Relaxed structures: Pm-3m NiAl(110) on Pm-3m ScPd3(110)

2 cells of NiAl(110) on 1 of ScPd3(110), with [1-10] along [001]; the film is strained by −1.9% and −1.9% in the plane and +1.1% along its normal. The learned potential PET-MAD placed the film on the substrate, for up to three pairs of terminations. DFT then relaxed up to 6 Å on each side of the interface, with the rest of the substrate held and the rest of the film rigid, and the same atoms of each slab alone.

The interface (12 Al, 12 Ni, 15 Pd and 5 Sc atoms), relaxed in r2SCAN+rVV10:
44
Lattice="3.9657 0 0 0 5.6084 0 0 0 38.4" pbc="T T F"
Pd 0.001 0.001 6.887
Sc 0.003 2.81 6.968
Pd 1.984 1.414 8.122
Pd 1.983 4.198 8.123
Sc 3.965 0.002 9.596
Pd 0 2.808 9.581
Pd 1.982 1.4 10.979
Pd 1.983 4.21 10.979
Pd 0 0 12.371
Sc 0 2.804 12.371
Pd 1.983 1.402 13.774
Pd 1.983 4.206 13.774
Sc 0 5.607 15.144
Pd 0 2.803 15.162
Pd 1.984 1.407 16.557
Pd 1.984 4.198 16.557
Sc 0.001 2.801 17.92
Pd 0.001 5.606 17.953
Pd 1.985 1.365 19.297
Pd 1.985 4.237 19.296
Al 0.002 1.401 21.019
Al 0.002 4.197 21.019
Ni 1.986 2.8 21.466
Ni 1.985 5.603 21.477
Ni 0.003 5.603 23.247
Ni 0.003 2.799 23.258
Al 1.986 1.399 23.372
Al 1.986 4.199 23.373
Al 0.004 1.396 25.342
Al 0.004 4.202 25.342
Ni 1.986 2.799 25.373
Ni 1.987 5.603 25.383
Al 1.987 1.397 27.414
Ni 0.004 2.799 27.422
Al 1.987 4.201 27.414
Ni 0.004 5.603 27.422
Ni 1.987 2.799 29.413
Ni 1.987 5.603 29.413
Al 0.004 1.397 29.462
Al 0.004 4.201 29.462
Ni 0.003 2.799 31.406
Ni 0.003 5.603 31.406
Al 1.986 1.398 31.569
Al 1.986 4.202 31.569

The slab of Pm-3m ScPd3(110) alone (15 Pd and 5 Sc atoms), relaxed in r2SCAN+rVV10:
20
Lattice="3.9657 0 0 0 5.6084 0 0 0 25.6" pbc="T T F"
Pd 0.001 0.001 6.618
Sc 0.003 2.81 6.699
Pd 1.984 1.414 7.853
Pd 1.983 4.198 7.854
Sc 3.965 0.002 9.327
Pd 0 2.808 9.312
Pd 1.982 1.4 10.71
Pd 1.983 4.21 10.71
Pd 0 0 12.102
Sc 0 2.804 12.102
Pd 1.983 1.402 13.505
Pd 1.983 4.206 13.505
Pd 0 2.804 14.883
Sc 0 5.608 14.898
Pd 1.982 1.403 16.271
Pd 1.982 4.203 16.271
Sc 0 2.802 17.697
Pd 3.965 5.607 17.663
Pd 1.982 1.42 18.977
Pd 1.982 4.184 18.976

The strained slab of Pm-3m NiAl(110) alone (12 Al and 12 Ni atoms), relaxed in r2SCAN+rVV10:
24
Lattice="3.9657 0 0 0 5.6084 0 0 0 24" pbc="T T F"
Al 0.003 1.395 6.765
Al 0.003 4.199 6.765
Ni 1.986 2.797 6.999
Ni 1.986 5.601 6.999
Al 1.986 1.395 8.921
Ni 0.003 2.797 8.931
Al 1.986 4.199 8.921
Ni 0.003 5.601 8.931
Ni 1.986 2.797 10.949
Ni 1.986 5.601 10.949
Al 0.003 1.395 10.967
Al 0.003 4.199 10.967
Al 1.986 1.395 13.013
Ni 0.004 2.797 13.021
Al 1.986 4.199 13.013
Ni 0.004 5.601 13.021
Ni 1.986 2.796 15.012
Ni 1.986 5.601 15.012
Al 0.004 1.395 15.061
Al 0.004 4.199 15.061
Ni 0.002 2.797 17.005
Ni 0.002 5.601 17.005
Al 1.986 1.396 17.168
Al 1.986 4.2 17.168

The interface (12 Al, 12 Ni, 15 Pd and 5 Sc atoms), relaxed in r2SCAN+rVV10:
44
Lattice="3.9657 0 0 0 5.6084 0 0 0 38.4" pbc="T T F"
Pd 1.984 1.388 6.791
Pd 1.986 4.224 6.79
Sc 0.004 0.005 8.066
Pd 0.003 2.809 8.123
Pd 1.985 1.402 9.513
Pd 1.984 4.211 9.513
Pd 0.001 0.003 10.895
Sc 0.003 2.806 10.866
Pd 1.983 1.402 12.268
Pd 1.983 4.206 12.268
Sc 0 0 13.67
Pd 0 2.804 13.67
Pd 1.982 1.403 15.082
Pd 1.982 4.21 15.081
Sc 3.965 2.808 16.392
Pd 3.965 0.004 16.459
Pd 1.981 1.416 17.898
Pd 1.981 4.205 17.893
Sc 3.964 0.009 19.096
Pd 3.964 2.816 19.276
Al 1.98 2.826 20.857
Al 1.98 0.023 21.403
Ni 3.963 1.415 21.492
Ni 3.963 4.237 21.489
Al 3.963 0.022 23.441
Ni 1.98 1.466 23.379
Al 3.963 2.827 23.425
Ni 1.98 4.188 23.378
Al 1.979 0.023 25.431
Ni 3.962 1.425 25.453
Al 1.979 2.827 25.456
Ni 3.962 4.23 25.453
Al 3.962 0.024 27.5
Ni 1.979 1.425 27.509
Al 3.962 2.828 27.5
Ni 1.979 4.23 27.509
Al 1.979 0.024 29.549
Ni 3.962 1.425 29.5
Al 1.979 2.828 29.549
Ni 3.962 4.229 29.5
Ni 1.978 1.426 31.493
Ni 1.978 4.23 31.493
Al 3.961 0.025 31.656
Al 3.961 2.829 31.656

The slab of Pm-3m ScPd3(110) alone (15 Pd and 5 Sc atoms), relaxed in r2SCAN+rVV10:
20
Lattice="3.9657 0 0 0 5.6084 0 0 0 25.6" pbc="T T F"
Pd 1.984 1.388 6.617
Pd 1.986 4.224 6.616
Sc 0.004 0.005 7.893
Pd 0.003 2.809 7.95
Pd 1.985 1.402 9.339
Pd 1.984 4.211 9.34
Pd 0.001 0.003 10.721
Sc 0.003 2.806 10.693
Pd 1.983 1.402 12.094
Pd 1.983 4.206 12.094
Sc 0 0 13.496
Pd 0 2.804 13.496
Pd 1.982 1.399 14.905
Pd 1.982 4.207 14.905
Sc 3.965 2.803 16.25
Pd 3.965 5.607 16.294
Pd 1.982 1.391 17.765
Pd 1.982 4.213 17.765
Sc 3.965 5.606 18.884
Pd 3.965 2.802 18.989

The interface (12 Al, 12 Ni, 15 Pd and 5 Sc atoms), relaxed in r2SCAN+rVV10:
44
Lattice="3.9657 0 0 0 5.6084 0 0 0 40.32" pbc="T T F"
Pd 1.984 4.182 7.401
Sc 0.005 5.601 8.643
Pd 0.002 2.769 8.704
Pd 1.984 1.384 9.972
Pd 1.985 4.202 10.055
Pd 0.001 0.025 11.411
Sc 0.002 2.805 11.417
Pd 1.983 1.402 12.805
Pd 1.983 4.206 12.805
Sc 0 0 14.207
Pd 0 2.804 14.207
Pd 1.983 1.415 15.632
Pd 1.983 4.227 15.575
Pd 0 0.026 17.03
Sc 0 2.798 16.989
Pd 1.983 4.203 18.277
Pd 1.983 1.408 18.473
Sc 0 0.129 19.854
Pd 0 2.679 20.017
Pd 1.983 4.19 20.834
Ni 3.965 4.242 22.649
Al 1.982 0.073 22.66
Ni 0 1.426 22.698
Al 1.982 2.747 22.67
Al 3.965 0.012 24.68
Ni 1.982 1.421 24.719
Al 3.965 2.834 24.678
Ni 1.982 4.224 24.703
Al 1.982 0.017 26.747
Ni 3.965 1.423 26.719
Al 1.982 2.827 26.748
Ni 3.965 4.226 26.738
Al 3.965 0.02 28.787
Ni 1.982 1.422 28.795
Al 3.965 2.825 28.787
Ni 1.982 4.226 28.795
Al 1.982 0.021 30.836
Ni 3.965 1.422 30.787
Al 1.982 2.825 30.836
Ni 3.965 4.226 30.787
Ni 1.981 1.423 32.779
Ni 1.981 4.227 32.779
Al 3.965 0.021 32.943
Al 3.965 2.826 32.943

The slab of Pm-3m ScPd3(110) alone (15 Pd and 5 Sc atoms), relaxed in r2SCAN+rVV10:
20
Lattice="3.9657 0 0 0 5.6084 0 0 0 26.88" pbc="T T F"
Pd 1.984 4.182 6.641
Pd 0.002 2.769 7.943
Sc 0.005 5.601 7.882
Pd 1.984 1.384 9.211
Pd 1.985 4.202 9.294
Pd 0.001 0.025 10.651
Sc 0.002 2.805 10.657
Pd 1.983 1.402 12.045
Pd 1.983 4.206 12.045
Sc 0 0 13.447
Pd 0 2.804 13.447
Pd 1.983 4.211 14.849
Pd 1.983 1.399 14.854
Sc 0 2.804 16.2
Pd 0 0.007 16.251
Pd 1.982 4.185 17.62
Pd 1.982 1.385 17.681
Sc 3.965 0.034 18.972
Pd 3.965 2.796 18.983
Pd 1.982 4.258 20.259
